Relaxed structures: amorphous Al40Hf38Si22 oxide

A learned potential made each cell by melting and quenching, and DFT then relaxed it at 0 K.

A cell of the glass, with its volume free (Al14Hf14O65Si8), relaxed in r2SCAN+rVV10:
101
Lattice="10.5294 0 0 0 10.5294 0 0 0 10.5294" pbc="T T T"
Si 4.089 0.583 0.179
Al 9.232 8.298 0.243
O 5.262 10.034 0.198
O 9.097 3.567 0.377
O 0.14 9.417 0.604
O 7.235 5.145 0.72
Hf 7.14 10.288 0.845
O 6.73 1.898 0.897
Al 10.43 0.613 0.986
Si 5.715 5.588 1.329
O 1.093 3.595 1.409
O 5.132 3.958 1.359
O 2.036 7.794 1.484
O 3.979 1.343 1.642
Si 8.461 4.511 1.577
O 4.06 6.171 1.671
O 8.152 8.39 1.668
O 8.95 0.45 1.903
O 1.242 0.457 2.121
O 9.213 5.785 2.224
Al 1.206 9.146 2.21
Hf 5.875 2.394 2.699
O 6.38 6.229 2.693
O 6.118 10.478 2.683
O 7.854 3.513 2.766
Si 1.12 3.869 2.98
Hf 2.852 6.986 3.139
O 10.361 8.711 3.204
Hf 2.855 0.893 3.335
Hf 8.35 7.266 3.35
O 1.647 5.357 3.462
O 2.707 9.297 3.489
Al 9.488 10.195 3.47
O 2.033 2.745 3.783
O 10.272 3.64 3.823
Al 8.815 2.54 4.016
O 7.291 1.519 4.117
Si 6.804 10.47 4.146
O 10.001 1.136 4.22
O 4.534 1.655 4.175
O 8.059 9.429 4.18
O 5.596 3.898 4.312
Al 5.843 5.638 4.263
O 4.295 6.393 4.635
O 9.408 6.534 4.913
O 1.858 7.42 4.9
O 6.96 6.808 4.966
O 1.957 0.61 5.18
O 5.882 10.06 5.359
Hf 0.668 2.246 5.557
Hf 0.659 5.98 5.61
Hf 2.028 9.243 5.73
O 9.045 2.699 5.803
Hf 4.744 2.728 5.94
O 0.038 9.17 5.947
O 0.887 4.14 6.311
O 4.008 8.638 6.331
O 7.627 4.608 6.604
Hf 8.067 6.519 6.68
Hf 4.217 6.561 6.685
Si 5.024 9.89 6.705
O 6.481 2.304 6.759
O 2.744 2.596 6.767
O 4.246 4.514 6.813
O 4.169 0.726 6.902
Si 7.911 3.067 6.903
O 2.286 6.199 7.132
Si 9.577 9.446 7.146
O 8.621 0.272 7.229
O 10.134 6.478 7.243
O 8.282 8.465 7.305
O 0.519 1.413 7.417
O 5.971 6.462 7.673
O 2.088 9.63 7.761
Hf 2.293 4.262 7.919
O 5.862 9.604 7.998
Hf 2.493 1.102 8.173
O 8.644 2.776 8.357
Al 7.487 9.846 8.427
Al 9.604 1.159 8.523
O 10.263 9.681 8.619
O 8.255 5.97 8.837
Al 9.987 5.988 8.916
O 0.555 4.688 9.18
Al 6.605 5.579 9.162
O 1.947 2.716 9.269
O 6.306 3.771 9.343
O 2.938 7.47 9.392
O 7.88 0.803 9.584
O 4.32 1.803 9.623
O 3.589 4.727 9.622
Hf 1.499 8.761 9.567
O 10.437 7.309 9.947
O 7.86 8.946 9.901
Al 7.647 2.623 9.966
O 10.424 1.576 10.097
Al 4.741 3.447 10.145
O 2.662 10.474 10.134
Al 0.502 3.298 10.299
Al 3.692 6.339 10.409
O 5.493 6.357 10.36

A cell of the glass, with its volume free (Al14Hf14O63Si7), relaxed in r2SCAN+rVV10:
98
Lattice="10.6006 0 0 0 10.6006 0 0 0 10.6006" pbc="T T T"
Si 5.19 3.406 0.055
Hf 7.979 1.149 0.207
O 1.378 7.369 0.202
O 4.005 2.355 0.3
Al 0.528 0.289 0.554
O 6.575 2.625 0.605
O 2.077 9.778 0.731
O 5.504 0.078 0.905
O 1.454 3.662 0.954
O 4.968 4.697 0.971
Hf 3.456 0.643 1.092
O 8.963 2.696 1.141
Al 6.021 6.056 1.145
Al 9.009 5.908 1.195
O 8.552 7.607 1.19
Si 1.249 8.494 1.31
O 10.438 9.321 1.426
O 7.478 5.213 1.675
O 7.84 0.041 1.915
O 0.453 1.173 2.031
Hf 0.14 3.013 2.324
Hf 7.409 3.338 2.405
O 10.024 5.136 2.364
O 5.555 6.985 2.557
O 4.226 9.579 2.658
O 3.056 1.494 2.769
O 1.767 8.064 2.809
Hf 8.875 9.139 2.892
O 6.12 1.962 3.057
Hf 5.995 10.52 3.079
Hf 3.776 7.811 3.419
O 8.938 2.597 3.651
O 9.908 7.618 3.807
O 3.876 5.676 3.851
Al 10.217 5.866 3.919
O 6.324 4.284 4.02
O 7.094 9.11 4.002
Al 5.718 5.999 4.124
O 0.882 3.548 4.188
O 9.523 10.565 4.18
Si 3.283 1.352 4.353
O 4.754 0.667 4.626
O 1.212 6.164 4.586
Al 0.976 7.928 4.61
Si 8.93 1.35 4.752
O 3.709 2.881 4.885
Hf 2.555 4.633 4.932
O 4.944 7.564 5.048
O 2.092 0.614 5.111
Hf 5.839 2.534 5.073
O 7.388 1.228 5.208
O 9.472 4.974 5.216
O 7.138 6.491 5.178
O 2.669 8.402 5.194
Al 10.566 3.664 5.824
O 9.784 2.037 6.032
O 0.296 8.656 6.069
Hf 6.684 8.323 6.205
Hf 7.986 5.302 6.545
O 3.301 5.696 6.528
Al 3.751 7.454 6.536
O 6.769 3.743 6.621
O 1.493 3.97 6.646
O 5.301 9.719 6.69
Hf 1.887 9.961 6.656
O 8.17 9.407 6.857
O 5.359 1.792 7.013
Al 9.799 9.184 7.331
Si 4.784 0.358 7.55
O 5.309 7.323 7.498
O 0.188 0.119 7.58
O 9.446 4.072 7.57
O 3.196 0.405 7.692
O 7.926 6.837 7.764
O 2.524 8.248 7.76
Al 6.441 2.736 8.048
Al 2.506 4.924 7.967
Hf 9.828 1.821 8.214
O 1.006 5.842 8.482
O 7.883 1.907 8.726
O 9.947 8.399 8.886
O 5.448 0.412 9.049
Al 10.285 4.823 8.955
O 2.76 3.597 9.05
O 5.602 3.737 9.139
O 3.411 6.216 9.149
Al 1.924 7.221 9.138
Al 4.926 7.081 9.181
O 0.281 3.145 9.357
Hf 8.316 7.671 9.668
O 9.783 0.696 10.019
O 4.646 8.658 9.974
O 7.324 9.519 9.995
O 9.268 5.717 10.072
Si 5.725 9.814 10.116
Si 1.829 2.944 10.153
O 6.364 6.719 10.155
O 1.84 1.309 10.348
